Relaxed point defects in GaAuS2 (Ibam)

Each is one defect in a periodic cell, named by the atoms that it adds and removes. Nearby atoms may have rearranged, and its site needn't be the most stable one. Unless it was free, the lattice is the bulk crystal's, which may come from another functional.

Ga in place of one S atom (Au12Ga13S23, charge -2, atomic moments summing to 0.7 μB), relaxed in r2SCAN+rVV10:
48
Lattice="0 -8.7706 6.064 0 8.7706 6.064 -9.6863 4.3853 3.032" pbc="T T T"
Ga -0.116 0.05 1.421
S -4.294 3.052 3.005
Au -3.285 -0.043 3.08
S -1.318 1.165 3.127
Au -0.006 4.362 3.064
Ga -0.017 -0.085 4.534
Ga -3.195 4.366 4.505
Ga -6.45 0.02 4.555
Au -6.508 4.395 5.944
S -1.948 -5.547 5.994
S -5.193 1.255 6.032
S -8.484 3.155 6.008
S -4.488 5.57 6.003
S -4.496 -3.192 6.08
S -1.271 -1.277 6.083
S -7.678 -1.16 6.091
Au -9.68 0.008 6.083
Au -3.245 -0.026 6.087
S -1.941 3.224 6.075
S -1.417 7.425 6.076
S -7.712 7.535 6.205
Ga -3.176 -4.449 7.533
Ga -0.03 -0.057 7.613
Ga -6.53 0.178 7.615
Ga -3.207 4.455 7.558
Ga -6.451 8.84 7.595
S -1.977 -3.162 9.046
Au -6.28 -4.296 9.05
S -5.278 -1.105 9.058
Au -3.288 0.069 9.079
S -1.257 1.183 9.09
S -7.671 1.507 9.086
S -4.438 3.231 9.056
Au -6.475 4.36 9.082
S -8.483 5.538 9.096
S -1.964 5.637 9.105
S -5.269 7.54 9.09
Au -9.661 8.857 9.115
S -7.667 10.066 9.131
Ga -8.222 -2.93 9.151
Au -9.072 -0.679 9.225
Ga -6.699 -0.027 10.541
Ga -3.216 4.41 10.619
Ga -0.014 -0.018 10.738
Au -3.337 -0.04 12.096
S -5.304 1.204 12.054
S -8.468 3.122 12.132
Au -6.493 4.374 12.168

Ga in place of one Au atom (Au11Ga13S24, charge +2), loosely relaxed in r2SCAN+rVV10:
48
Lattice="0 -8.7706 6.064 0 8.7706 6.064 -9.6863 4.3853 3.032" pbc="T T T"
Ga -0.081 -0.052 1.514
Au -0.016 -4.316 3.026
Au -3.219 0.085 3.02
S -1.209 1.262 2.992
S -4.51 3.209 3.024
Ga -6.668 3.695 3.657
Ga -0.05 0.034 4.547
Ga -3.2 4.432 4.531
Ga -6.381 -0.003 4.606
S -4.555 -3.132 5.994
S -7.727 -1.169 6.048
S -1.844 3.315 6.013
S -4.555 5.535 6.045
S -2.037 -5.573 6.052
Au -0.03 -4.401 6.064
S -1.246 -1.209 6.052
Au -3.199 0.036 6.087
S -5.186 1.231 6.117
S -8.534 3.068 6.084
Au -6.513 4.24 6.115
S -1.292 7.523 6.053
S -7.699 7.666 6.156
Ga -3.285 -4.295 7.505
Ga -3.193 4.39 7.548
Ga -6.475 -0.003 7.607
Ga -6.359 8.906 7.558
S -2.032 -3.139 9.043
S -4.465 3.159 9.033
Au -6.454 4.376 9.006
S -8.424 5.617 9.047
Au -0.01 -4.293 9.097
S -8.227 -3.506 9.086
S -5.224 -1.214 9.115
Au -3.205 -0.021 9.102
S -7.737 1.206 9.103
S -1.188 1.17 9.128
S -2.021 5.643 9.073
S -5.204 7.637 9.072
Au -9.644 9.092 9.103
S -7.555 10.198 9.18
Ga -6.466 0.024 10.618
Ga -9.664 4.387 10.584
Ga -3.258 4.406 10.575
S -8.42 3.075 12.037
Au -6.483 4.351 12.024
Au -3.235 0.024 12.095
S -5.174 1.303 12.065
Ga -9.669 4.225 13.588

Ga in place of one Au atom (Au11Ga13S24, charge +1, atomic moments summing to 0.7 μB), loosely relaxed in r2SCAN+rVV10:
48
Lattice="0 -8.7706 6.064 0 8.7706 6.064 -9.6863 4.3853 3.032" pbc="T T T"
Ga -0.068 0.003 1.525
Au -0.004 -4.335 3.005
Au -3.243 0.036 3.031
S -1.256 1.25 3.029
S -4.379 3.168 2.966
Ga -6.623 3.804 3.624
Ga -3.188 4.403 4.507
Ga -6.42 0.007 4.565
Ga -0.073 0.028 4.575
S -1.986 -5.583 6.023
S -4.503 -3.151 6.028
S -7.715 -1.18 6.043
S -1.893 3.257 6.026
S -4.507 5.559 6.035
S -1.269 -1.21 6.094
Au -3.231 0.026 6.085
S -5.207 1.241 6.075
S -8.531 3.143 6.112
Au -6.485 4.301 6.114
S -1.275 7.529 6.077
S -7.697 7.607 6.1
Ga -3.199 -4.323 7.518
Ga -3.199 4.395 7.547
Ga -6.4 8.844 7.546
Ga -6.469 0.012 7.582
Ga -0.003 0.011 7.587
Au -6.465 4.4 9.037
S -8.359 -3.341 9.083
S -1.981 -3.122 9.058
S -5.237 -1.234 9.083
Au -9.677 -0.012 9.068
Au -3.236 -0.023 9.105
S -7.708 1.223 9.096
S -1.24 1.191 9.129
S -4.471 3.187 9.051
S -8.456 5.614 9.083
S -2 5.636 9.068
S -5.227 7.592 9.071
Au -9.652 8.964 9.077
S -7.605 10.122 9.112
Ga -0.006 -0.076 10.599
Ga -6.459 0.005 10.599
Ga -3.237 4.408 10.58
Au -3.238 -0.003 12.113
Au -9.674 0.062 12.114
S -5.188 1.259 12.072
S -8.428 3.137 12.092
Au -6.459 4.365 12.082

Au in place of one S atom (Au13Ga12S23, charge +1), relaxed in r2SCAN+rVV10:
48
Lattice="0 -8.7706 6.064 0 8.7706 6.064 -9.6863 4.3853 3.032" pbc="T T T"
Au -3.194 0.029 3.025
S -1.2 1.224 3.032
S -4.644 3.281 3.032
Au -0.004 4.379 3.042
Ga -6.43 0.005 4.547
Ga -3.295 4.409 4.549
Ga -9.652 4.349 4.571
S -4.49 -3.157 6.046
S -2.015 3.171 6.024
Au -0.022 4.377 6.049
S -2.036 -5.611 6.08
Au -0.017 -4.438 6.07
S -1.213 -1.259 6.073
S -7.685 -1.191 6.086
Au -3.191 -0.024 6.063
S -5.164 1.215 6.051
S -8.424 3.134 6.062
Au -6.489 4.416 6.051
S -4.495 5.624 6.091
S -7.686 7.579 6.056
S -1.193 7.565 6.069
Ga -3.303 -4.366 7.591
Ga -6.402 0.022 7.575
Ga -9.665 4.362 7.587
Ga -3.246 4.362 7.568
Ga -6.432 8.789 7.589
Au -6.689 -4.305 9.099
S -2.002 -3.202 9.089
Au -8.703 -2.628 9.121
S -5.17 -1.192 9.099
Au -3.172 0.017 9.09
S -7.712 1.17 9.102
S -1.187 1.228 9.097
S -4.481 3.141 9.095
Au -6.45 4.37 9.09
Au 0.001 4.385 9.078
S -8.427 5.592 9.089
S -1.992 5.582 9.08
S -5.181 7.575 9.093
S -7.714 9.966 9.106
Ga -6.404 0.015 10.624
Ga -9.655 4.371 10.608
Ga -3.256 4.387 10.594
Au -3.183 0.003 12.129
S -5.17 1.221 12.136
S -8.425 3.141 12.138
Au -6.492 4.422 12.138
Ga -9.644 4.365 13.638

Au in place of one S atom (Au13Ga12S23, charge -1), loosely relaxed in r2SCAN+rVV10:
48
Lattice="0 -8.7706 6.064 0 8.7706 6.064 -9.6863 4.3853 3.032" pbc="T T T"
Ga -0.207 0.074 1.394
S -4.326 3.061 3.019
Au -3.307 -0.062 3.083
S -1.348 1.171 3.11
Ga -6.47 0.006 4.535
Ga -3.177 4.346 4.518
S -8.493 3.243 5.915
Au -6.497 4.439 5.899
S -2 -5.67 6.025
S -4.452 5.555 6.031
S -4.441 -3.206 6.07
S -7.697 -1.232 6.053
S -1.201 -1.245 6.113
Au -9.668 0.006 6.06
Au -3.197 -0.035 6.07
S -5.194 1.165 6.065
S -1.925 3.189 6.081
S -1.427 7.378 6.064
S -7.701 7.515 6.102
Au -9.671 8.747 6.052
Au -3.323 8.711 6.068
Ga -3.193 -4.444 7.577
Ga -6.418 -0.083 7.58
Ga -9.685 4.328 7.55
Ga -3.208 4.399 7.569
Ga -6.488 8.816 7.584
Au -3.207 0.126 9.038
Au -6.073 -4.034 9.092
S -1.956 -3.176 9.056
Au -8.358 -2.914 9.146
S -5.091 -1.208 9.077
Au -9.638 -0.189 9.07
S -7.698 1.095 9.097
S -1.219 1.318 9.095
S -4.484 3.18 9.069
Au -6.474 4.363 9.08
S -8.456 5.561 9.08
S -1.972 5.597 9.119
S -5.292 7.514 9.073
Au -9.647 8.829 9.106
S -7.672 10.069 9.114
Ga -6.44 -0.126 10.6
Ga -3.238 4.359 10.6
Ga -9.667 4.403 10.679
Ga -0.175 0.091 10.783
S -5.268 1.213 12.085
S -8.488 3.271 12.289
Au -6.499 4.474 12.274

Au in place of one S atom (Au13Ga12S23, charge -3), loosely relaxed in r2SCAN+rVV10:
48
Lattice="0 -8.7706 6.064 0 8.7706 6.064 -9.6863 4.3853 3.032" pbc="T T T"
Ga -0.213 0.548 1.491
S -4.449 3.232 2.953
Au -3.351 -0.114 3.116
Au -0.111 4.438 3.097
S -1.519 1.252 3.339
Ga -3.25 4.475 4.456
Ga -6.433 -0.038 4.603
Ga -0.044 -0.004 4.571
S -4.548 -3.202 5.926
S -8.572 3.364 5.938
Au -6.55 4.479 5.915
S -2.035 -5.558 6.006
S -5.18 1.268 6.03
S -1.968 3.316 6.007
S -4.527 5.633 5.99
Au -3.19 8.62 6.017
S -1.246 -1.241 6.124
Au -3.197 0.033 6.113
Au -9.657 0.051 6.067
S -7.657 -1.159 6.187
S -1.113 7.581 6.171
S -8.016 7.432 6.552
Ga -3.273 -4.314 7.496
Ga -3.241 4.471 7.503
Ga -6.518 8.719 7.604
Ga -6.351 0.096 7.674
Au -6.632 -4.55 8.754
S -4.859 -1.122 8.87
S -2.042 -3.064 8.991
S -4.448 3.164 8.961
Au -6.481 4.306 8.994
Au -9.678 -0.011 9.072
Au -2.93 0.116 9.101
S -1.986 5.621 9.061
S -5.312 7.44 9.117
Au -9.673 8.931 9.137
S -7.668 1.2 9.159
S -8.465 5.512 9.173
S -7.61 10.033 9.185
S -0.871 1.189 9.313
Au -8.228 -2.506 9.389
Ga -6.768 -0.811 10.466
Ga -3.256 4.372 10.524
Ga -9.632 4.269 10.732
S -5.35 0.727 11.909
S -8.392 2.9 12.039
Au -6.437 4.19 11.952
Ga -9.112 4.316 13.934

Au in place of one S atom (Au13Ga12S23, charge -2, atomic moments summing to 0.6 μB), loosely relaxed in r2SCAN+rVV10:
48
Lattice="0 -8.7706 6.064 0 8.7706 6.064 -9.6863 4.3853 3.032" pbc="T T T"
Ga -0.139 0.344 1.482
S -4.403 3.163 2.985
Au -3.319 -0.076 3.07
Au -0.092 4.383 3.101
S -1.43 1.233 3.241
Ga -6.443 0.006 4.548
Ga -3.196 4.417 4.493
Ga -0.002 0.001 4.563
S -2.04 -5.633 6.031
Au -0.013 -4.475 6.03
S -4.464 -3.178 5.986
S -5.179 1.229 6.038
S -1.936 3.248 6.046
S -8.496 3.329 5.956
Au -6.477 4.476 5.959
S -4.448 5.611 6.031
Au -3.282 8.652 6.006
S -7.667 -1.186 6.092
S -1.205 -1.248 6.107
Au -9.658 0.027 6.054
Au -3.188 -0.002 6.068
S -1.223 7.591 6.122
S -7.981 7.372 6.476
Ga -3.23 -4.354 7.54
Ga -3.217 4.411 7.55
Ga -6.372 0.008 7.618
Ga -6.534 8.722 7.566
S -4.929 -1.222 8.875
Au -6.24 -4.121 9.035
S -2.006 -3.089 9.029
Au -3.076 0.105 9.034
S -4.47 3.153 9.025
S -1.097 1.296 9.132
Au -6.469 4.333 9.069
S -1.977 5.598 9.094
S -5.291 7.486 9.09
Au -9.659 8.896 9.13
S -7.63 10.066 9.122
S -7.685 1.06 9.169
S -8.446 5.543 9.162
Au -8.285 -2.575 9.254
Ga -6.769 -0.884 10.447
Ga -3.247 4.349 10.561
Ga -9.646 4.329 10.71
S -5.422 0.747 11.847
Au -6.449 4.378 12.144
S -8.42 3.141 12.223
Ga -9.506 4.557 13.832
